LuCoF6 (R-3)

LuCoF6 was derived from InRhF6 (R-3; itself a constructed crystal) by replacing In by Lu, then replacing Rh by Co.

Structure relaxed by PBEsol in our DFT code. Also run on that structure: PBEsol+U (VASP; U = 4 eV on Co d, U = 6.2 eV on Ni d). Relaxed separately: the machine-learned potential PET-OMat-S.

Computing times, on virtual CPUs of a shared AMD EPYC server
Method | k-points | One run
PBEsol (our DFT code) | 8×8×8 | 81 s on 1 CPU
PBEsol+U (VASP) | 8×8×8 | not given
r2SCAN (our DFT code) | 8×8×8 | 66 s on 1 CPU
TM (VASP) | 8×8×8 | not given
HSE06 (VASP) | 4×4×4 | not given
PET-OMat-S | n/a | under 1 s on 1 CPU
PBEsol+DMFT (w2dynamics) | 8×8×8 | not given
One run is the wall time to compute the 8-atom cell from scratch, at fixed geometry with those k-points, plus any analysis of its bands, orbitals and charges, which differs between methods. DMFT's k-points and times are for primitive cells, which can have fewer atoms, and one run covers its bands and all the iterations of its loop.

PBEsol often misses the gap of magnetic compounds like this one. The density of states is a broadened average over interpolated bands, and can be 20% or more from the value at the Fermi level itself. Bulk LuCoF6 was computed with parallel spins. At its relaxed geometry under PBEsol, the lower of two antiparallel starts ends within 15 meV per magnetic atom, so the true order is left open. A review of the runs doubts the band gap and density of states from r2SCAN (our DFT code), as the run may have ended in a false, metastable or unconverged electronic or spin state.

The crystal is trigonal, R-3 (No. 148, hexagonal axes), with a = 5.533 Å, c = 13.993 Å. Its sites are F 18f (0.2494, 0.3523, 0.0876); Co 3b (0, 0, 1/2); Lu 3a (0, 0, 0).

Formation energy (eV/atom): PBEsol gives −2.833
Spin moment per atom (μB): PBEsol gives 0.50, PBEsol+U gives 0.50
Volume per atom (Å³): PBEsol gives 15.46, PET-OMat-S gives 15.73
Bulk modulus (GPa): PBEsol gives 10, PET-OMat-S gives 21
Density of states at E_F (states/eV per atom): PBEsol gives 0.86, PBEsol+U gives 0.95
Shear modulus (GPa): PBEsol gives 21, PET-OMat-S gives 20

It has no band gap in PBEsol, and the states at the Fermi level are mainly Co d. The hybrid HSE06 in our DFT code has no result, as its electronic state failed the program's own checks. Dynamical mean-field theory (PBEsol+DMFT in w2dynamics; U = 8.1 eV and J = 0.88 eV on Co d; a static U of 12 eV on F p; no 4f states) describes the paramagnet at 600 K. Such results depend on U and J, and a gap is typically 0.6 eV off. The paramagnet is an insulator, whose states are 71% Co d just below the gap and 98% just above. It has a gap of about 5.7 eV and unscreened d moments of up to 3.8 μB.

At 0 K, PBEsol finds no imaginary vibration at the zone centre, though r2SCAN in our DFT code finds it unstable, with imaginary vibration at the zone centre (down to 540i cm⁻¹).